Relaxed structures from a DFT study of HCHO adsorbed on amorphous SiO2 with 4.1 OH per nm²

They can include metastable forms and reference structures, such as a clean host or a free molecule. Learned potentials proposed many of the starting structures, and made any amorphous part.

A slab (CH14O61Si29), relaxed in r2SCAN+rVV10 with the first 34 atoms held:
105
Lattice="12.0481 0 0 -0.1842 12.0409 0 0 0 28" pbc="T T F"
H 6.495 8.504 5
H 1.397 2.37 5.221
H 5.891 4.253 5.189
H 11.44 11.547 5.236
O 0.269 11.591 5.618
O 0.771 2.226 5.933
O 8.161 3.645 6.092
H 10.633 4.226 6.212
Si 6.606 3.958 6.436
Si 6.571 8.685 6.449
Si 0.771 0.764 6.654
O 7.192 10.182 6.744
H 2.94 4.14 6.884
Si 9.444 3.98 7.027
O 5.941 2.668 7.147
O 7.549 7.546 7.092
O 5.076 8.57 7.086
O 2.237 0.405 7.21
O 6.488 5.182 7.481
O 9.145 0.083 7.704
O 11.695 0.874 7.784
O 9.067 5.368 7.81
O 3.884 10.753 7.875
O 9.703 2.679 7.951
Si 7.654 6.183 7.968
Si 7.948 10.878 8
Si 3.326 0.06 8.346
Si 10.2 1.178 8.301
Si 4.285 9.267 8.312
O 8.806 9.659 8.647
O 2.967 8.441 8.835
O 6.863 11.426 9.101
O 5.329 9.28 9.562
O 2.308 11.819 9.685
Si 3.022 4.293 8.329
O 3.018 5.889 8.456
O 4.468 1.166 8.662
Si 5.37 2.513 8.67
O 4.39 3.747 8.989
O 1.818 3.584 9.159
O 7.319 6.417 9.535
Si 2.855 7.018 9.569
O 6.529 2.617 9.812
O 10.355 1.094 9.901
Si 9.198 9.467 10.214
O 1.41 6.773 10.269
O 11.729 3.277 10.544
O 10.686 9.985 10.494
O 4.135 7.028 10.576
Si 1.294 3.309 10.666
O 9.002 7.953 10.709
Si 7.111 11.487 10.706
O 9.042 3.181 10.769
Si 10.45 2.362 10.913
Si 4.964 8.4 10.91
O 7.971 0.858 11.035
Si 7.613 2.43 11.012
Si 7.657 7.077 10.966
Si 2.003 0.273 11.141
O 8.179 10.354 11.099
O 1.941 1.914 11.244
O 0.329 11.777 11.373
O 6.407 7.993 11.49
O 1.693 4.565 11.652
Si 1.176 6.122 11.739
O 5.868 11.321 11.728
O 3.966 9.261 11.841
Si 11.42 10.564 11.812
O 7.943 6.043 12.167
O 11.713 6.141 12.334
O 2.76 11.629 12.277
O 10.726 1.83 12.401
O 0.235 9.311 12.359
O 7.139 2.754 12.523
O 1.968 7.169 12.709
O 10.347 11.209 12.863
Si 3.372 10.273 12.956
Si 1.172 8.448 13.369
Si 5.961 11.275 13.381
Si 10.326 0.683 13.475
H 8.034 10.437 13.579
Si 8.25 6.447 13.728
O 8.772 0.95 13.823
Si 11.2 6.589 13.836
O 9.71 7.181 13.751
O 6.242 0.728 13.948
Si 7.403 1.851 13.881
O 2.287 9.492 13.879
O 7.131 10.254 13.866
O 4.573 10.683 13.933
H 2.692 3.42 13.964
H 7.038 8.317 14.15
H 2.15 1.642 14.278
C 1.912 2.719 14.296
O 7.113 7.375 14.368
O 0.154 7.745 14.418
O 8.378 5.09 14.617
O 11.305 0.781 14.749
O 0.827 3.108 14.671
H 11.842 4.627 14.793
O 11.135 5.293 14.811
H 11.7 1.645 14.936
H 9.291 4.925 14.912
H 7.561 3.699 15.074
O 7.297 2.763 15.182

A slab (CH14O61Si29), relaxed in r2SCAN+rVV10 with the first 34 atoms held:
105
Lattice="12.0481 0 0 -0.1842 12.0409 0 0 0 28" pbc="T T F"
H 6.495 8.504 5
H 1.397 2.37 5.221
H 5.891 4.253 5.189
H 11.44 11.547 5.236
O 0.269 11.591 5.618
O 0.771 2.226 5.933
O 8.161 3.645 6.092
H 10.633 4.226 6.212
Si 6.606 3.958 6.436
Si 6.571 8.685 6.449
Si 0.771 0.764 6.654
O 7.192 10.182 6.744
H 2.94 4.14 6.884
Si 9.444 3.98 7.027
O 5.941 2.668 7.147
O 7.549 7.546 7.092
O 5.076 8.57 7.086
O 2.237 0.405 7.21
O 6.488 5.182 7.481
O 9.145 0.083 7.704
O 11.695 0.874 7.784
O 9.067 5.368 7.81
O 3.884 10.753 7.875
O 9.703 2.679 7.951
Si 7.654 6.183 7.968
Si 7.948 10.878 8
Si 3.326 0.06 8.346
Si 10.2 1.178 8.301
Si 4.285 9.267 8.312
O 8.806 9.659 8.647
O 2.967 8.441 8.835
O 6.863 11.426 9.101
O 5.329 9.28 9.562
O 2.308 11.819 9.685
Si 3.023 4.294 8.329
O 3.019 5.889 8.456
O 4.468 1.166 8.661
Si 5.371 2.513 8.67
O 4.391 3.747 8.989
O 1.819 3.586 9.16
O 7.319 6.417 9.536
Si 2.855 7.018 9.569
O 6.53 2.616 9.813
O 10.355 1.095 9.901
Si 9.198 9.467 10.214
O 1.41 6.772 10.269
O 11.729 3.278 10.543
O 10.686 9.986 10.494
O 4.135 7.028 10.577
Si 1.294 3.309 10.666
O 9.002 7.953 10.709
Si 7.111 11.487 10.706
O 9.042 3.181 10.768
Si 10.45 2.363 10.912
Si 4.964 8.4 10.91
O 7.972 0.857 11.036
Si 7.613 2.43 11.012
Si 7.658 7.078 10.967
Si 2.004 0.273 11.141
O 8.179 10.354 11.099
O 1.941 1.914 11.243
O 0.33 11.777 11.374
O 6.408 7.993 11.49
O 1.692 4.565 11.654
Si 1.175 6.122 11.74
O 5.868 11.321 11.728
O 3.967 9.261 11.842
Si 11.419 10.564 11.813
O 7.944 6.044 12.168
O 11.713 6.142 12.335
O 2.761 11.629 12.277
O 10.727 1.831 12.401
O 0.231 9.31 12.361
O 7.14 2.754 12.523
O 1.967 7.17 12.709
O 10.347 11.211 12.863
Si 3.373 10.273 12.956
Si 1.171 8.449 13.369
Si 5.962 11.276 13.381
Si 10.328 0.685 13.476
H 8.034 10.436 13.577
Si 8.25 6.448 13.729
O 8.774 0.953 13.826
Si 11.199 6.59 13.837
O 9.71 7.183 13.752
O 6.244 0.728 13.948
Si 7.404 1.852 13.881
O 2.286 9.493 13.879
O 7.132 10.254 13.866
O 4.574 10.684 13.934
H 2.695 3.48 14.016
H 7.038 8.318 14.15
H 2.193 1.686 14.304
C 1.927 2.756 14.329
O 7.113 7.377 14.368
O 0.155 7.745 14.419
O 8.378 5.092 14.619
O 11.308 0.782 14.748
O 0.828 3.115 14.691
H 11.84 4.627 14.799
O 11.134 5.295 14.813
H 11.711 1.644 14.932
H 9.291 4.926 14.913
H 7.559 3.7 15.074
O 7.295 2.765 15.182

A slab (CH14O61Si29), relaxed in r2SCAN+rVV10 with the first 34 atoms held:
105
Lattice="12.0481 0 0 -0.1842 12.0409 0 0 0 28" pbc="T T F"
H 6.495 8.504 5
H 1.397 2.37 5.221
H 5.891 4.253 5.189
H 11.44 11.547 5.236
O 0.269 11.591 5.618
O 0.771 2.226 5.933
O 8.161 3.645 6.092
H 10.633 4.226 6.212
Si 6.606 3.958 6.436
Si 6.571 8.685 6.449
Si 0.771 0.764 6.654
O 7.192 10.182 6.744
H 2.94 4.14 6.884
Si 9.444 3.98 7.027
O 5.941 2.668 7.147
O 7.549 7.546 7.092
O 5.076 8.57 7.086
O 2.237 0.405 7.21
O 6.488 5.182 7.481
O 9.145 0.083 7.704
O 11.695 0.874 7.784
O 9.067 5.368 7.81
O 3.884 10.753 7.875
O 9.703 2.679 7.951
Si 7.654 6.183 7.968
Si 7.948 10.878 8
Si 3.326 0.06 8.346
Si 10.2 1.178 8.301
Si 4.285 9.267 8.312
O 8.806 9.659 8.647
O 2.967 8.441 8.835
O 6.863 11.426 9.101
O 5.329 9.28 9.562
O 2.308 11.819 9.685
Si 3.02 4.297 8.329
O 3.014 5.892 8.461
O 4.47 1.165 8.661
Si 5.369 2.514 8.67
O 4.388 3.748 8.988
O 1.813 3.59 9.155
O 7.319 6.419 9.534
Si 2.852 7.02 9.575
O 6.531 2.619 9.811
O 10.357 1.096 9.901
Si 9.196 9.468 10.214
O 1.411 6.777 10.284
O 10.683 9.992 10.494
O 11.734 3.279 10.557
O 4.136 7.03 10.578
Si 1.302 3.313 10.667
O 9 7.956 10.711
Si 7.11 11.491 10.705
O 9.046 3.18 10.778
Si 10.454 2.364 10.911
Si 4.963 8.402 10.912
O 7.976 0.86 11.031
Si 7.612 2.432 11.011
Si 7.655 7.077 10.966
Si 2.009 0.278 11.141
O 8.18 10.359 11.104
O 1.945 1.916 11.23
O 0.332 11.784 11.372
O 6.409 7.998 11.491
O 1.699 4.567 11.653
O 5.868 11.332 11.727
Si 1.182 6.121 11.756
O 3.969 9.263 11.846
Si 11.432 10.564 11.805
O 7.938 6.039 12.163
O 0.245 9.312 12.348
O 2.762 11.628 12.273
O 10.733 1.819 12.401
O 11.724 6.137 12.362
O 7.137 2.75 12.523
O 1.974 7.174 12.72
O 10.368 11.209 12.873
Si 3.372 10.278 12.958
Si 1.176 8.452 13.37
H 8.001 10.37 13.446
Si 5.957 11.279 13.381
Si 10.302 0.684 13.462
H 0.548 2.907 13.609
Si 8.254 6.443 13.723
O 9.706 7.195 13.726
O 8.755 0.93 13.816
Si 7.392 1.852 13.882
Si 11.195 6.603 13.858
O 2.283 9.504 13.883
O 7.133 10.256 13.852
O 4.572 10.685 13.938
O 6.235 0.728 13.959
H 7.022 8.3 14.147
O 7.114 7.362 14.372
O 0.148 7.773 14.422
H 1.99 2.138 14.54
C 1.22 2.926 14.48
O 8.401 5.086 14.607
O 11.282 0.932 14.733
H 9.316 4.943 14.915
O 11.105 5.339 14.858
H 7.589 3.698 15.072
H 11.901 4.798 15.097
O 7.327 2.761 15.186
O 1.129 3.775 15.336
H 11.119 0.464 15.554

A slab (CH14O61Si29), relaxed in r2SCAN+rVV10 with the first 34 atoms held:
105
Lattice="12.0481 0 0 -0.1842 12.0409 0 0 0 28" pbc="T T F"
H 6.495 8.504 5
H 1.397 2.37 5.221
H 5.891 4.253 5.189
H 11.44 11.547 5.236
O 0.269 11.591 5.618
O 0.771 2.226 5.933
O 8.161 3.645 6.092
H 10.633 4.226 6.212
Si 6.606 3.958 6.436
Si 6.571 8.685 6.449
Si 0.771 0.764 6.654
O 7.192 10.182 6.744
H 2.94 4.14 6.884
Si 9.444 3.98 7.027
O 5.941 2.668 7.147
O 7.549 7.546 7.092
O 5.076 8.57 7.086
O 2.237 0.405 7.21
O 6.488 5.182 7.481
O 9.145 0.083 7.704
O 11.695 0.874 7.784
O 9.067 5.368 7.81
O 3.884 10.753 7.875
O 9.703 2.679 7.951
Si 7.654 6.183 7.968
Si 7.948 10.878 8
Si 3.326 0.06 8.346
Si 10.2 1.178 8.301
Si 4.285 9.267 8.312
O 8.806 9.659 8.647
O 2.967 8.441 8.835
O 6.863 11.426 9.101
O 5.329 9.28 9.562
O 2.308 11.819 9.685
Si 3.022 4.296 8.33
O 3.005 5.893 8.464
O 4.468 1.169 8.658
Si 5.367 2.516 8.671
O 4.407 3.768 8.967
O 1.827 3.589 9.166
O 7.319 6.413 9.539
Si 2.838 7.023 9.571
O 6.535 2.618 9.81
O 10.344 1.083 9.901
Si 9.193 9.471 10.215
O 1.39 6.803 10.272
O 11.724 3.271 10.517
O 10.679 9.986 10.504
O 4.121 7.03 10.583
Si 1.293 3.308 10.672
O 8.998 7.956 10.713
Si 7.101 11.485 10.705
O 9.045 3.176 10.752
Si 10.454 2.36 10.9
Si 4.952 8.406 10.911
O 7.962 0.853 11.048
Si 7.619 2.427 11.006
Si 7.654 7.083 10.966
Si 2.003 0.282 11.141
O 8.172 10.353 11.103
O 1.91 1.906 11.222
H 5.599 4.818 11.174
O 0.329 11.771 11.362
O 6.395 7.985 11.489
O 1.621 4.585 11.648
Si 1.139 6.135 11.733
O 5.855 11.312 11.719
Si 11.424 10.569 11.812
O 3.96 9.255 11.853
O 4.256 3.613 12.077
C 5.016 4.542 12.075
O 7.934 6.055 12.177
O 11.671 6.188 12.329
O 2.75 11.615 12.269
O 10.721 1.836 12.396
O 0.224 9.311 12.37
O 7.18 2.771 12.527
O 1.943 7.163 12.717
O 10.367 11.221 12.883
H 5.173 5.182 12.968
Si 3.362 10.278 12.96
Si 1.166 8.45 13.374
Si 5.946 11.28 13.372
Si 10.316 0.703 13.468
H 8.007 10.413 13.491
Si 8.218 6.474 13.739
O 8.763 0.934 13.829
Si 11.171 6.625 13.831
O 9.678 7.209 13.778
O 6.238 0.733 13.931
Si 7.401 1.85 13.878
O 2.281 9.489 13.888
O 7.125 10.261 13.853
O 4.567 10.682 13.937
H 7 8.346 14.133
O 7.071 7.404 14.356
O 0.137 7.76 14.43
O 8.323 5.125 14.641
O 11.289 0.961 14.736
O 11.09 5.317 14.807
H 11.815 4.691 14.856
H 9.234 4.93 14.92
H 7.529 3.698 15.078
O 7.314 2.753 15.188
H 11.226 0.389 15.502

A slab (CH14O61Si29), relaxed in r2SCAN+rVV10 with the first 34 atoms held:
105
Lattice="12.0481 0 0 -0.1842 12.0409 0 0 0 28" pbc="T T F"
H 6.495 8.504 5
H 1.397 2.37 5.221
H 5.891 4.253 5.189
H 11.44 11.547 5.236
O 0.269 11.591 5.618
O 0.771 2.226 5.933
O 8.161 3.645 6.092
H 10.633 4.226 6.212
Si 6.606 3.958 6.436
Si 6.571 8.685 6.449
Si 0.771 0.764 6.654
O 7.192 10.182 6.744
H 2.94 4.14 6.884
Si 9.444 3.98 7.027
O 5.941 2.668 7.147
O 7.549 7.546 7.092
O 5.076 8.57 7.086
O 2.237 0.405 7.21
O 6.488 5.182 7.481
O 9.145 0.083 7.704
O 11.695 0.874 7.784
O 9.067 5.368 7.81
O 3.884 10.753 7.875
O 9.703 2.679 7.951
Si 7.654 6.183 7.968
Si 7.948 10.878 8
Si 3.326 0.06 8.346
Si 10.2 1.178 8.301
Si 4.285 9.267 8.312
O 8.806 9.659 8.647
O 2.967 8.441 8.835
O 6.863 11.426 9.101
O 5.329 9.28 9.562
O 2.308 11.819 9.685
Si 2.982 4.282 8.337
O 2.998 5.878 8.469
Si 5.343 2.517 8.641
O 4.468 1.159 8.657
O 4.351 3.729 8.994
O 1.771 3.561 9.157
O 7.351 6.427 9.543
Si 2.886 7.016 9.582
O 6.573 2.639 9.678
O 10.301 1.084 9.91
Si 9.273 9.499 10.196
O 1.485 6.745 10.349
O 10.833 9.84 10.391
O 11.712 3.2 10.625
O 4.188 7.032 10.559
Si 1.283 3.244 10.677
O 9.014 8.007 10.725
Si 7.175 11.536 10.707
O 9.017 3.213 10.789
Si 10.387 2.334 10.945
Si 4.999 8.409 10.912
Si 7.542 2.531 10.957
Si 7.687 7.113 10.964
O 7.871 0.959 11.141
O 8.374 10.524 11.059
Si 2.019 0.227 11.159
O 1.923 1.852 11.231
O 0.362 11.672 11.437
O 6.45 8.038 11.483
O 1.732 4.473 11.66
Si 11.681 10.258 11.693
O 5.948 11.261 11.729
Si 1.282 6.03 11.791
O 4.022 9.244 11.879
O 0.716 9.092 12.002
O 7.977 6.108 12.189
O 6.834 3.058 12.303
O 2.812 11.609 12.275
O 10.544 1.774 12.447
O 11.806 6.089 12.365
O 2.137 6.973 12.82
O 10.655 10.418 12.946
Si 3.464 10.29 12.975
Si 1.392 8.353 13.293
Si 6.024 11.442 13.371
Si 8.291 6.578 13.727
O 9.792 7.21 13.741
O 6.214 0.954 13.776
Si 6.938 2.396 13.792
Si 11.28 6.624 13.824
Si 9.986 1.577 13.935
O 2.402 9.458 13.901
O 4.665 10.771 13.928
O 7.269 10.612 13.989
O 8.513 2.154 14.145
H 7.267 8.575 14.1
H 8.137 11.046 14.068
C 10.84 11.141 14.123
H 11.775 11.716 14.098
O 7.236 7.632 14.317
O 0.213 7.852 14.296
O 9.736 12.019 14.309
H 11.588 4.526 14.675
O 8.237 5.244 14.664
O 11.063 2.367 14.879
O 6.232 3.308 14.903
O 11.236 5.396 14.893
H 9.088 4.996 15.046
H 10.842 10.447 14.965
H 6.701 4.143 15.052
H 10.967 2.273 15.829
